Relaxed structures: In0.1875Al0.125Ga0.6875As/Al0.25Ga0.75As0.8125Sb0.1875 on GaAs(001)

Each layer is strained to the substrate's lattice, and an alloy is one quasirandom cell.

A superlattice of the two layers (Al9As43Ga34In5Sb5), relaxed in r2SCAN:
96
Lattice="7.9917 0 0 0 7.9917 0 0 0 34.9122" pbc="T T T"
Ga 3.997 4.006 0.703
Ga 7.981 4.076 0.747
In 3.964 7.99 0.743
In 0.024 7.898 0.842
As 1.99 4.022 2.162
As 5.992 4.022 2.166
As 2.024 7.981 2.434
As 5.963 7.98 2.382
Ga 1.973 2.073 3.675
Ga 6.009 2.058 3.662
Ga 1.998 5.93 3.713
Ga 5.986 5.943 3.696
As 3.994 2.115 5.04
As 7.984 2.014 5.125
As 3.997 5.89 5.087
As 7.983 5.982 5.129
Ga 7.987 3.999 6.545
In 3.991 0.018 6.567
Al 7.988 0 6.561
Ga 3.995 3.991 6.564
As 1.991 3.986 7.957
As 5.996 3.993 7.955
As 1.893 0.001 8.094
As 6.087 0.004 8.092
Al 1.978 2.043 9.434
Ga 6.011 2.054 9.433
Ga 1.979 5.937 9.428
Ga 6.008 5.94 9.426
As 3.995 2.097 10.812
As 7.991 2.119 10.849
As 3.997 5.902 10.814
As 7.986 5.882 10.852
In 4.015 0.005 12.334
In 7.971 0.008 12.335
Ga 3.995 3.998 12.341
Ga -0.001 3.997 12.384
As 2.006 3.996 13.8
As 5.985 3.996 13.798
As 1.997 0.011 13.92
As 5.993 0.01 13.981
Ga 1.991 5.988 15.248
Ga 2.004 2.015 15.269
Ga 5.989 2.049 15.306
Ga 5.999 5.953 15.281
As 0.019 2.008 16.704
As 3.98 2.014 16.711
As 0.014 5.989 16.694
As 3.98 5.99 16.655
Al 7.985 -0.001 18.125
Al 0.11 4.002 18.096
Ga 3.914 4.034 18.08
Ga 4.007 7.966 18.099
As 2.014 7.978 19.512
As 2.02 4.028 19.595
Sb 5.985 4.013 19.595
As 5.98 7.966 19.567
Al 2.097 1.973 20.917
Ga 5.888 1.899 21.049
Ga 2.009 6.042 21.018
Ga 5.99 6.081 21.132
Sb 0.032 1.961 22.484
As 3.946 1.954 22.498
As 0.039 6.048 22.495
As 3.965 6.032 22.501
Ga 3.918 3.995 23.866
Ga 0.098 4.089 23.932
Ga 3.979 7.985 23.977
Al 0.008 7.902 24.062
As 2.023 4.008 25.415
Sb 5.987 4.005 25.419
As 2.014 7.975 25.416
As 5.973 7.969 25.431
Ga 2.005 1.971 26.821
Ga 2.018 6.013 26.84
Ga 5.995 1.902 26.925
Ga 5.978 6.075 26.949
As 0.041 1.942 28.297
As 3.965 1.95 28.299
As 0.038 6.037 28.297
As 3.962 6.034 28.3
Al 0.106 3.99 29.623
Ga 3.923 4.006 29.625
Al 0.027 7.985 29.797
Ga 3.968 7.97 29.781
As 2.016 4.003 31.125
Sb 5.993 4.001 31.135
As 2.01 7.967 31.239
As 5.977 7.967 31.203
Ga 5.89 1.929 32.647
Al 2.097 2.029 32.555
Ga 2.004 5.945 32.643
Ga 5.988 6.04 32.716
Sb 0.015 2.045 34.094
As 3.964 2.074 34.106
As 0.016 5.93 34.089
As 3.978 5.921 34.099
